Relaxed structures from a DFT study of Na on Ta's site in Ta2O5 (C2/c)

They can include metastable forms and reference structures, such as a clean host or a free molecule. Learned potentials proposed many of the starting structures, and made any amorphous part.

A periodic cell (NaO50Ta19), relaxed in DD-RSH-CAM:
70
Lattice="6.4114 -7.3006 0.0282 -7.7548 -2.4335 5.341 -5.068 -7.3006 -5.3974" pbc="T T T"
O 0.917 -14.199 -4.48
Ta -0.893 -13.323 -4.152
Ta -3.646 -10.837 -3.998
Na -3.466 -6.101 -3.908
O -1.746 -10.065 -3.38
O -1.776 -14.884 -3.33
O -4.219 -9.393 -2.865
O 2.036 -11.787 -2.802
O -0.755 -12.407 -2.586
O -7.182 -9.961 -2.568
O -0.776 -7.533 -2.549
O -3.27 -11.761 -2.112
O 3.154 -9.383 -2.004
O -3.228 -6.965 -1.816
Ta -1.34 -10.862 -1.463
Ta -7.815 -8.5 -1.459
O -6.053 -7.788 -1.407
Ta -1.483 -6.062 -1.429
Ta -4.093 -13.195 -1.311
Ta 2.139 -11.024 -1.27
O 0.368 -10.202 -1.269
Ta -4.258 -8.431 -1.271
Ta 2.092 -6.061 -1.269
O 0.343 -5.417 -1.263
O -5.962 -12.872 -1.248
O -8.785 -11.86 -0.8
O -2.422 -9.386 -0.69
O 3.904 -6.946 -0.694
O -2.587 -14.311 -0.597
O -2.456 -4.5 -0.631
O -6.212 -16.281 -0.321
O -4.913 -9.999 -0.184
O 1.433 -2.711 -0.211
O 1.486 -7.527 -0.054
O -4.931 -5.142 -0.119
O -1.506 -11.921 0.006
O -7.885 -14.321 0.094
O -7.797 -9.432 0.09
O -1.497 -2.168 0.092
O -1.43 -7.017 0.176
O -10.19 -10.24 0.528
O -3.976 -12.548 0.664
O -3.96 -7.655 0.686
O 2.465 -5.17 0.695
O -3.933 -2.724 0.769
Ta -8.538 -10.902 1.241
Ta -2.102 -8.522 1.205
O -6.727 -11.607 1.252
O -6.725 -6.709 1.314
Ta -8.506 -6.043 1.296
Ta -2.146 -3.636 1.265
Ta -4.994 -10.928 1.369
O -0.331 -9.2 1.385
Ta -4.949 -6.086 1.442
O -0.33 -4.245 1.381
Ta 1.441 -8.521 1.469
O -3.152 -10.039 1.984
O -3.064 -5.207 2.02
O -9.337 -7.462 2.162
O -5.662 -9.491 2.538
O -5.558 -4.588 2.541
O 0.821 -7.07 2.701
O -2.116 -7.592 2.801
O -8.392 -4.915 2.757
O -4.611 -6.978 3.345
O -4.597 -2.076 3.371
Ta -2.959 -10.967 3.91
Ta -2.692 -6.137 3.907
Ta -5.421 -3.678 4.146
O -1.015 -10.118 4.26

A periodic cell (NaO50Ta19, charge -1, net moment 1 μB), relaxed in DD-RSH-CAM:
70
Lattice="6.4114 -7.3006 0.0282 -7.7548 -2.4335 5.341 -5.068 -7.3006 -5.3974" pbc="T T T"
O 0.937 -13.902 -4.36
Ta -0.98 -13.288 -4.125
Ta -3.655 -10.827 -3.983
Na -3.381 -6.176 -3.803
O -1.764 -10.079 -3.373
O -1.773 -14.893 -3.334
O -4.236 -9.383 -2.854
O 2.081 -11.772 -2.815
O -0.8 -12.409 -2.55
O -7.178 -9.97 -2.583
O -0.808 -7.57 -2.588
O -3.302 -11.761 -2.091
O 3.175 -9.366 -2.014
O -3.225 -6.991 -1.766
Ta -7.825 -8.53 -1.473
Ta -1.343 -10.852 -1.432
O -6.06 -7.815 -1.39
Ta -1.457 -6.099 -1.435
Ta -4.126 -13.21 -1.317
Ta 2.187 -10.978 -1.3
O 0.379 -10.219 -1.273
Ta 2.116 -6.083 -1.288
O 0.36 -5.45 -1.282
O -5.989 -12.896 -1.241
Ta -4.268 -8.459 -1.232
O -8.767 -11.842 -0.805
O -2.421 -9.388 -0.684
O 3.933 -6.936 -0.674
O -2.426 -4.504 -0.656
O -2.596 -14.332 -0.629
O 1.47 -2.74 -0.205
O -4.887 -10.021 -0.141
O 1.504 -7.547 -0.076
O -4.896 -5.127 -0.138
O -6.167 -15.774 -0.009
O -1.506 -11.923 0.023
O -8.038 -14.24 0.129
O -7.807 -9.437 0.089
O -1.46 -2.145 0.094
O -1.406 -7.025 0.181
O -10.205 -10.268 0.481
O -3.987 -12.595 0.648
O -3.945 -7.664 0.701
O 2.389 -5.187 0.712
O -3.919 -2.726 0.754
Ta -8.554 -10.945 1.182
Ta -2.106 -8.502 1.241
Ta -2.136 -3.636 1.235
O -6.721 -11.617 1.257
O -6.711 -6.724 1.283
Ta -8.514 -6.105 1.26
Ta -4.973 -10.983 1.412
O -0.322 -9.202 1.354
Ta -4.946 -6.061 1.418
O -0.332 -4.255 1.382
Ta 1.437 -8.533 1.454
O -3.129 -10.048 1.994
O -3.046 -5.206 1.998
O -9.308 -7.548 2.135
O -5.653 -9.5 2.524
O -5.527 -4.614 2.528
O 0.819 -7.069 2.668
O -8.514 -5.04 2.73
O -2.123 -7.59 2.815
O -4.612 -6.987 3.336
O -4.599 -2.078 3.346
Ta -2.797 -10.907 3.91
Ta -2.759 -6.096 3.934
O -0.973 -10.334 3.962
Ta -5.593 -3.614 4.103

A periodic cell (NaO50Ta19, charge -2), relaxed in DD-RSH-CAM:
70
Lattice="6.4114 -7.3006 0.0282 -7.7548 -2.4335 5.341 -5.068 -7.3006 -5.3974" pbc="T T T"
Ta -0.747 -13.456 -4.176
O -5.693 -7.065 -4.132
Ta -3.605 -10.961 -3.941
Na -3.729 -6.35 -3.947
O -1.731 -10.052 -3.385
O -1.863 -14.942 -3.333
O -4.249 -9.46 -2.814
O -3.5 -4.465 -2.814
O -0.859 -7.429 -2.695
O -0.714 -12.466 -2.563
O -7.203 -9.952 -2.61
O -3.164 -11.775 -2.09
O 3.14 -9.318 -1.957
O -3.27 -7.017 -1.783
Ta -1.439 -10.994 -1.573
O 0.463 -10.401 -1.485
Ta -7.848 -8.461 -1.492
O -6.13 -12.64 -1.407
Ta -1.558 -6.15 -1.378
O 0.262 -5.433 -1.381
O -6.074 -7.84 -1.345
Ta -4.287 -8.524 -1.249
Ta 2.027 -6.039 -1.232
Ta -4.424 -13.507 -1.149
Ta 2.224 -10.895 -1.123
O -8.818 -11.883 -0.773
O -2.413 -9.415 -0.68
O 3.891 -6.957 -0.688
O -2.456 -14.268 -0.611
O -2.417 -4.56 -0.549
O -5.058 -14.882 -0.352
O -4.909 -5.157 -0.164
O -4.922 -9.988 -0.093
O 1.446 -7.574 -0.127
O 1.463 -2.719 -0.123
O -7.81 -9.47 0.03
O -7.881 -14.357 0.082
O -1.428 -11.826 0.121
O -1.473 -2.219 0.094
O -1.412 -7.059 0.175
O -10.215 -10.249 0.461
O -3.959 -12.464 0.626
O 2.361 -5.184 0.622
O -3.941 -2.775 0.603
O -3.957 -7.66 0.715
Ta -8.56 -10.912 1.128
Ta -2.135 -8.582 1.242
Ta -8.525 -5.908 1.157
O -6.734 -11.628 1.291
O -6.799 -6.721 1.31
Ta -2.083 -3.688 1.29
O -0.344 -9.216 1.353
Ta -4.989 -6.096 1.424
O -0.318 -4.316 1.388
Ta -5.014 -10.933 1.466
Ta 1.39 -8.427 1.504
O -3.13 -10.065 2.031
O -3.12 -5.211 1.991
O -9.906 -7.301 2.253
O -5.661 -9.457 2.542
O 0.765 -6.975 2.505
O -5.575 -4.638 2.532
O -8.546 -5.034 2.748
O -2.146 -7.585 2.778
O -4.662 -6.988 3.321
O -4.63 -2.101 3.305
Ta -2.775 -6.108 3.921
Ta -2.792 -10.894 3.986
O -0.996 -10.284 4.007
Ta -5.638 -3.633 4.123

A periodic cell (NaO50Ta19, charge -3, net moment 1 μB), relaxed in DD-RSH-CAM:
70
Lattice="6.4114 -7.3006 0.0282 -7.7548 -2.4335 5.341 -5.068 -7.3006 -5.3974" pbc="T T T"
Ta -0.716 -13.453 -4.14
Ta -3.623 -10.941 -3.968
O -5.638 -7.008 -4.047
Na -3.634 -6.231 -3.895
O -1.776 -10.079 -3.397
O -1.854 -14.93 -3.327
O 2.06 -11.771 -2.809
O -4.255 -9.459 -2.813
O -0.782 -12.418 -2.561
O -7.193 -9.956 -2.624
O -0.806 -7.571 -2.596
O -3.278 -11.794 -2.074
O 3.154 -9.366 -2.003
O -3.249 -7.007 -1.804
Ta -1.395 -10.966 -1.475
Ta -7.856 -8.483 -1.468
Ta -1.526 -6.09 -1.492
O -6.081 -12.639 -1.402
Ta -4.305 -13.293 -1.283
Ta 2.13 -10.958 -1.303
O 0.33 -10.237 -1.304
Ta -4.278 -8.499 -1.257
O -6.076 -7.853 -1.328
O 0.319 -5.453 -1.314
Ta 2.08 -6.044 -1.22
O -8.817 -11.898 -0.772
O -2.455 -14.258 -0.671
O -2.445 -9.402 -0.674
O 3.926 -6.963 -0.667
O -2.466 -4.523 -0.67
O -5.057 -14.874 -0.383
O -4.91 -9.997 -0.102
O 1.474 -7.558 -0.08
O -4.938 -5.121 -0.13
O 1.439 -2.718 -0.149
O -7.854 -14.363 0.074
O -1.491 -11.893 0.083
O -7.833 -9.474 0.059
O -1.429 -7.028 0.134
O -1.482 -2.198 0.059
O -10.216 -10.259 0.498
O -4 -12.553 0.64
O 2.37 -5.169 0.643
O -3.959 -7.64 0.704
O -3.945 -2.738 0.736
Ta -8.567 -10.952 1.181
Ta -2.099 -8.506 1.196
Ta -8.542 -6.107 1.227
Ta -2.133 -3.644 1.24
O -6.729 -11.614 1.272
O -6.739 -6.721 1.316
O -0.329 -9.182 1.371
Ta -4.961 -6.064 1.422
O -0.342 -4.283 1.353
Ta -4.99 -10.949 1.451
Ta 1.464 -8.531 1.462
O -3.126 -10.041 2.011
O -3.096 -5.204 1.981
O -9.365 -7.552 2.093
O -5.643 -9.489 2.571
O 0.781 -7.042 2.628
O -5.561 -4.621 2.561
O -8.531 -5.04 2.722
O -2.129 -7.56 2.773
O -4.624 -6.983 3.346
O -4.619 -2.092 3.36
Ta -2.78 -10.903 3.915
Ta -2.762 -6.108 3.927
O -0.992 -10.268 4.02
Ta -5.632 -3.623 4.146

A periodic cell (NaO50Ta19, charge -4), relaxed in DD-RSH-CAM:
70
Lattice="6.4114 -7.3006 0.0282 -7.7548 -2.4335 5.341 -5.068 -7.3006 -5.3974" pbc="T T T"
Ta -0.705 -13.455 -4.144
O -5.62 -7.002 -4.055
Ta -3.635 -10.993 -3.924
Na -3.633 -6.175 -3.919
O -1.764 -10.071 -3.405
O -1.82 -14.945 -3.333
O 2.058 -11.766 -2.772
O -4.26 -9.447 -2.817
O -0.759 -12.433 -2.562
O -7.18 -9.971 -2.611
O -0.805 -7.562 -2.595
O -3.245 -11.767 -2.093
O 3.149 -9.356 -1.999
O -3.25 -6.996 -1.818
Ta -1.454 -11.004 -1.488
Ta -7.851 -8.498 -1.471
Ta -1.536 -6.074 -1.489
O -6.105 -12.647 -1.4
Ta 2.086 -10.923 -1.278
O 0.296 -10.237 -1.321
Ta -4.275 -8.493 -1.269
O -6.074 -7.849 -1.332
O 0.316 -5.459 -1.315
Ta -4.385 -13.518 -1.184
Ta 2.079 -6.058 -1.227
O -8.812 -11.887 -0.766
O -2.428 -14.268 -0.66
O -2.456 -9.395 -0.672
O 3.936 -6.958 -0.672
O -2.468 -4.52 -0.668
O -5.026 -14.915 -0.415
O -4.917 -9.982 -0.106
O 1.492 -7.594 -0.127
O -4.943 -5.102 -0.108
O 1.462 -2.707 -0.104
O -7.866 -14.362 0.072
O -1.466 -11.89 0.099
O -7.822 -9.479 0.059
O -1.432 -7.025 0.128
O -1.478 -2.188 0.064
O -10.204 -10.239 0.509
O 2.37 -5.184 0.631
O -3.964 -12.517 0.658
O -3.961 -7.629 0.701
O -3.932 -2.732 0.74
Ta -8.566 -10.956 1.193
Ta -2.102 -8.505 1.193
Ta -8.545 -6.093 1.228
Ta -2.16 -3.637 1.236
O -6.721 -11.611 1.275
O -6.74 -6.72 1.319
O -0.359 -4.277 1.334
Ta -4.976 -10.957 1.431
O -0.335 -9.181 1.369
Ta -4.969 -6.064 1.437
Ta 1.442 -8.477 1.481
O -3.119 -10.041 2.005
O -3.103 -5.201 1.986
O -9.364 -7.545 2.09
O 0.82 -6.969 2.491
O -5.628 -9.48 2.555
O -5.564 -4.626 2.586
O -8.529 -5.046 2.735
O -2.14 -7.559 2.766
O -4.635 -6.987 3.339
O -4.616 -2.093 3.349
Ta -2.788 -10.908 3.917
Ta -2.758 -6.094 3.928
O -0.999 -10.28 4.016
Ta -5.64 -3.626 4.176

A periodic cell (NaO50Ta19, charge -3, net moment 1 μB), relaxed in DD-RSH-CAM:
70
Lattice="6.4114 -7.3006 0.0282 -7.7548 -2.4335 5.341 -5.068 -7.3006 -5.3974" pbc="T T T"
Ta -0.713 -13.463 -4.132
Ta -3.621 -10.946 -3.976
O -5.623 -6.998 -4.04
Na -3.634 -6.205 -3.872
O -1.776 -10.076 -3.398
O -1.832 -14.945 -3.326
O 2.048 -11.761 -2.791
O -4.252 -9.454 -2.813
O -0.787 -12.418 -2.559
O -7.199 -9.982 -2.596
O -0.81 -7.568 -2.592
O -3.275 -11.779 -2.061
O 3.156 -9.358 -1.998
O -3.252 -7 -1.801
Ta -1.394 -10.963 -1.472
Ta -7.844 -8.511 -1.479
Ta -1.525 -6.087 -1.484
Ta -4.264 -13.329 -1.325
O -6.057 -12.762 -1.349
Ta 2.124 -10.941 -1.289
O 0.326 -10.223 -1.299
Ta -4.276 -8.494 -1.262
O -6.084 -7.844 -1.331
O 0.319 -5.454 -1.307
Ta 2.077 -6.062 -1.22
O -8.807 -11.892 -0.766
O -2.536 -14.295 -0.669
O -2.452 -9.402 -0.67
O 3.933 -6.959 -0.658
O -2.464 -4.518 -0.662
O -4.961 -14.898 -0.374
O -4.925 -9.984 -0.109
O 1.488 -7.59 -0.121
O -4.938 -5.109 -0.118
O 1.442 -2.71 -0.144
O -7.852 -14.375 0.08
O -1.468 -11.911 0.072
O -7.836 -9.469 0.064
O -1.432 -7.025 0.137
O -1.481 -2.19 0.072
O -10.216 -10.247 0.498
O -3.953 -12.49 0.65
O 2.371 -5.17 0.645
O -3.963 -7.635 0.709
O -3.935 -2.734 0.745
Ta -8.567 -10.951 1.187
Ta -2.109 -8.504 1.204
Ta -8.57 -6.088 1.243
Ta -2.147 -3.654 1.238
O -6.728 -11.604 1.274
O -6.753 -6.712 1.303
Ta -4.979 -10.954 1.434
O -0.332 -9.177 1.372
Ta -4.98 -6.065 1.423
O -0.348 -4.272 1.366
Ta 1.449 -8.513 1.459
O -3.123 -10.04 2.011
O -3.09 -5.206 1.988
O -9.375 -7.547 2.099
O 0.82 -6.946 2.49
O -5.628 -9.474 2.562
O -5.558 -4.625 2.576
O -8.525 -5.045 2.741
O -2.129 -7.571 2.782
O -4.639 -2.08 3.343
O -4.619 -6.981 3.352
Ta -2.792 -10.904 3.926
Ta -2.796 -6.126 3.934
O -1.001 -10.27 4.017
Ta -5.641 -3.602 4.147

A periodic cell (NaO50Ta19, charge +2), relaxed in HSE06:
70
Lattice="6.4114 -7.3006 0.0282 -7.7548 -2.4335 5.341 -5.068 -7.3006 -5.3974" pbc="T T T"
Ta -0.997 -13.462 -4.087
Na -3.274 -6.316 -4.063
Ta -3.546 -10.771 -4.029
O 0.952 -13.765 -3.735
O 1.416 -12.426 -3.519
O -1.736 -10.12 -3.384
O -1.79 -14.989 -3.328
O -4.252 -9.34 -2.953
O -7.17 -10.007 -2.581
O -0.798 -7.595 -2.587
O -0.993 -12.474 -2.537
O -3.326 -11.706 -2.06
O 3.147 -9.498 -2.034
O -3.26 -6.953 -1.816
Ta -1.482 -6.134 -1.475
O -6.025 -12.784 -1.363
Ta -1.354 -10.91 -1.42
O 0.457 -10.341 -1.419
Ta -7.838 -8.552 -1.437
O -6.086 -7.834 -1.35
Ta -4.155 -13.133 -1.28
Ta -4.28 -8.465 -1.294
Ta 2.098 -6.056 -1.26
O 0.354 -5.432 -1.317
Ta 2.233 -10.798 -0.917
O -8.773 -11.957 -0.8
O -2.429 -9.401 -0.727
O -2.633 -14.346 -0.64
O 4.011 -6.941 -0.625
O -2.436 -4.484 -0.633
O -4.909 -5.189 -0.251
O 1.402 -2.813 -0.314
O -4.898 -10.032 -0.171
O 1.521 -7.513 -0.026
O -1.499 -11.921 0.08
O -7.797 -9.483 0.119
O -1.445 -2.129 0.119
O -7.631 -14.301 0.157
O -1.406 -7.02 0.184
O -10.179 -10.397 0.44
O -6.289 -14.341 0.569
O 2.553 -5.113 0.638
O -4.004 -12.605 0.656
O -3.951 -7.688 0.682
O -3.985 -2.737 0.712
Ta -8.487 -10.998 1.183
Ta -2.129 -8.507 1.191
Ta -1.908 -3.629 1.228
O -6.694 -11.699 1.266
O -0.347 -9.279 1.286
O -6.756 -6.806 1.253
Ta -8.548 -6.115 1.28
Ta -5.019 -6.124 1.349
Ta -4.981 -10.941 1.416
O -0.209 -4.347 1.397
Ta 1.307 -8.446 1.551
O -2.982 -5.22 1.932
O -3.129 -10.094 2.02
O -9.444 -7.514 2.149
O -5.495 -4.635 2.443
O -5.651 -9.519 2.559
O 0.745 -7.038 2.681
O -2.073 -7.675 2.83
O -8.443 -5.05 2.769
O -4.564 -6.995 3.296
O -4.621 -2.106 3.319
Ta -2.742 -6.023 3.671
Ta -2.703 -10.871 3.879
O -0.949 -10.22 4.073
Ta -5.588 -3.678 4.072

A periodic cell (NaO50Ta19, charge +3, atomic moments summing to 0.8 μB), relaxed in r2SCAN:
70
Lattice="6.4114 -7.3006 0.0282 -7.7548 -2.4335 5.341 -5.068 -7.3006 -5.3974" pbc="T T T"
O -5.565 -6.964 -4.134
Ta -0.988 -13.552 -4.05
Ta -3.525 -10.813 -4.045
Na -3.452 -6.294 -4.029
O -1.701 -10.153 -3.388
O -1.87 -15.018 -3.297
O 1.521 -11.979 -3.2
O -4.215 -9.374 -2.965
O -7.155 -10.036 -2.566
O -0.831 -12.507 -2.545
O -0.793 -7.614 -2.529
O -3.246 -11.752 -2.099
O 3.167 -9.46 -2.031
O -3.289 -6.928 -1.839
Ta -1.489 -6.112 -1.488
Ta -1.355 -10.895 -1.414
O 0.45 -10.278 -1.402
Ta -7.853 -8.585 -1.437
O -6.098 -7.798 -1.446
Ta -4.136 -13.162 -1.309
O -6.021 -12.828 -1.308
Ta -4.298 -8.458 -1.322
Ta 2.1 -6.036 -1.26
O 0.345 -5.403 -1.335
Ta 2.236 -10.794 -0.955
O -2.651 -14.368 -0.654
O -8.738 -12.003 -0.738
O -2.423 -9.396 -0.734
O 4.038 -6.901 -0.653
O -2.422 -4.471 -0.646
O -4.924 -5.186 -0.285
O 1.408 -2.84 -0.341
O -4.915 -10.036 -0.224
O 1.517 -7.527 -0.052
O -1.497 -11.947 0.069
O -1.418 -2.116 0.113
O -7.774 -9.469 0.157
O -1.419 -6.993 0.197
O -7.483 -14.369 0.32
O -10.201 -10.365 0.459
O -4.016 -12.604 0.65
O 2.588 -5.137 0.624
O -3.97 -7.696 0.665
O -3.969 -2.749 0.704
O -6.388 -13.911 0.99
Ta -8.517 -10.968 1.205
Ta -2.129 -8.485 1.188
O -6.779 -6.844 1.224
Ta -1.886 -3.612 1.2
O -6.698 -11.676 1.29
O -0.377 -9.321 1.266
Ta -8.569 -6.129 1.274
Ta -5.048 -6.132 1.318
Ta -4.953 -10.908 1.396
O -0.196 -4.38 1.401
Ta 1.288 -8.485 1.523
O -2.973 -5.221 1.908
O -3.127 -10.098 1.988
O -9.498 -7.542 2.115
O -5.496 -4.632 2.425
O -5.651 -9.491 2.532
O 0.699 -7.067 2.659
O -8.429 -5.064 2.773
O -2.078 -7.707 2.88
O -4.561 -6.979 3.284
O -4.615 -2.134 3.324
Ta -2.742 -6.006 3.605
Ta -2.703 -10.86 3.855
O -0.938 -10.194 4.052
Ta -5.606 -3.691 4.075

A periodic cell (NaO50Ta19, charge +2), relaxed in DD-RSH-CAM:
70
Lattice="6.4114 -7.3006 0.0282 -7.7548 -2.4335 5.341 -5.068 -7.3006 -5.3974" pbc="T T T"
Ta -0.964 -13.497 -4.078
Ta -3.518 -10.799 -4.034
O -5.57 -6.945 -4.049
Na -3.43 -6.361 -3.988
O 1.498 -12.068 -3.367
O -1.718 -10.119 -3.393
O -1.848 -14.965 -3.302
O -4.203 -9.392 -2.913
O -0.885 -12.488 -2.57
O -7.177 -9.985 -2.622
O -0.828 -7.581 -2.604
O -3.272 -11.751 -2.097
O 3.139 -9.494 -2.039
O -3.269 -6.97 -1.803
Ta -7.835 -8.56 -1.467
Ta -1.493 -6.137 -1.492
Ta -1.356 -10.916 -1.431
O 0.445 -10.352 -1.391
O -6.081 -7.864 -1.362
Ta -4.125 -13.15 -1.294
O -6.005 -12.834 -1.335
Ta -4.281 -8.487 -1.294
O 0.346 -5.469 -1.326
Ta 2.101 -6.057 -1.247
Ta 2.231 -10.803 -0.934
O -8.759 -11.969 -0.78
O -2.411 -9.419 -0.715
O -2.636 -14.349 -0.646
O 4.009 -6.934 -0.641
O -2.443 -4.489 -0.633
O 1.435 -2.796 -0.29
O -4.875 -10.032 -0.161
O -4.891 -5.173 -0.202
O -1.514 -11.951 0.035
O 1.527 -7.505 -0.018
O -7.813 -9.478 0.086
O -1.452 -2.142 0.086
O -7.585 -14.311 0.243
O -1.432 -7.018 0.168
O -10.182 -10.355 0.422
O -4.002 -12.598 0.639
O 2.564 -5.13 0.626
O -3.955 -7.686 0.682
O -3.988 -2.724 0.68
O -6.343 -14.062 0.817
Ta -8.508 -10.968 1.166
Ta -2.133 -8.487 1.184
Ta -1.903 -3.622 1.205
O -6.701 -11.618 1.267
O -0.358 -9.243 1.292
O -6.767 -6.781 1.255
Ta -8.572 -6.125 1.271
Ta -4.97 -10.923 1.426
Ta -5.029 -6.135 1.365
O -0.204 -4.314 1.391
Ta 1.307 -8.442 1.546
O -3.128 -10.083 2.024
O -2.947 -5.21 1.973
O -9.463 -7.525 2.136
O -5.473 -4.65 2.464
O -5.622 -9.508 2.567
O 0.733 -7.046 2.68
O -8.479 -5.047 2.738
O -2.093 -7.669 2.828
O -4.563 -6.993 3.306
O -4.621 -2.119 3.301
Ta -2.73 -6.025 3.673
Ta -2.708 -10.867 3.864
O -0.945 -10.261 4.03
Ta -5.581 -3.677 4.069

A periodic cell (NaO50Ta19, charge +3, atomic moments summing to 0.8 μB), relaxed in r2SCAN:
70
Lattice="6.4114 -7.3006 0.0282 -7.7548 -2.4335 5.341 -5.068 -7.3006 -5.3974" pbc="T T T"
Ta -0.989 -13.546 -4.053
O -5.566 -7.011 -4.095
Ta -3.532 -10.812 -4.045
Na -3.465 -6.302 -4.039
O -1.708 -10.151 -3.389
O -1.878 -15.003 -3.294
O 1.535 -11.99 -3.154
O -4.216 -9.376 -2.959
O -0.829 -12.498 -2.556
O -7.159 -10.03 -2.573
O -0.792 -7.61 -2.534
O -3.245 -11.756 -2.104
O 3.172 -9.456 -2.029
O -3.286 -6.932 -1.842
O -6.102 -7.788 -1.467
Ta -1.486 -6.11 -1.493
Ta -1.359 -10.886 -1.416
O 0.443 -10.266 -1.395
Ta -7.853 -8.588 -1.438
Ta -4.137 -13.164 -1.309
O -6.017 -12.824 -1.303
Ta -4.302 -8.452 -1.325
Ta 2.096 -6.034 -1.265
O 0.345 -5.397 -1.338
Ta 2.227 -10.794 -0.967
O -2.652 -14.367 -0.657
O -8.734 -12.012 -0.73
O -2.429 -9.394 -0.734
O 4.04 -6.896 -0.647
O -2.424 -4.468 -0.648
O -4.922 -5.182 -0.28
O 1.406 -2.837 -0.34
O -4.922 -10.028 -0.222
O 1.517 -7.522 -0.051
O -1.499 -11.947 0.061
O -1.42 -2.112 0.114
O -7.77 -9.47 0.154
O -1.42 -6.991 0.192
O -7.436 -14.421 0.327
O -10.194 -10.365 0.451
O -4.012 -12.601 0.648
O 2.581 -5.133 0.619
O -3.972 -7.694 0.664
O -3.972 -2.746 0.695
O -6.369 -13.914 1.025
Ta -8.514 -10.971 1.202
Ta -2.13 -8.48 1.184
O -6.778 -6.845 1.218
Ta -1.889 -3.612 1.194
O -6.698 -11.678 1.294
O -0.382 -9.323 1.266
Ta -8.568 -6.13 1.271
Ta -5.05 -6.131 1.322
Ta -4.956 -10.909 1.391
O -0.201 -4.381 1.399
Ta 1.283 -8.488 1.519
O -2.969 -5.222 1.917
O -3.127 -10.096 1.987
O -9.497 -7.542 2.111
O -5.495 -4.632 2.427
O -5.644 -9.493 2.532
O 0.696 -7.069 2.655
O -8.427 -5.062 2.771
O -2.075 -7.706 2.876
O -4.56 -6.976 3.286
O -4.613 -2.133 3.321
Ta -2.738 -6.008 3.61
Ta -2.707 -10.861 3.851
O -0.942 -10.192 4.052
Ta -5.611 -3.688 4.074
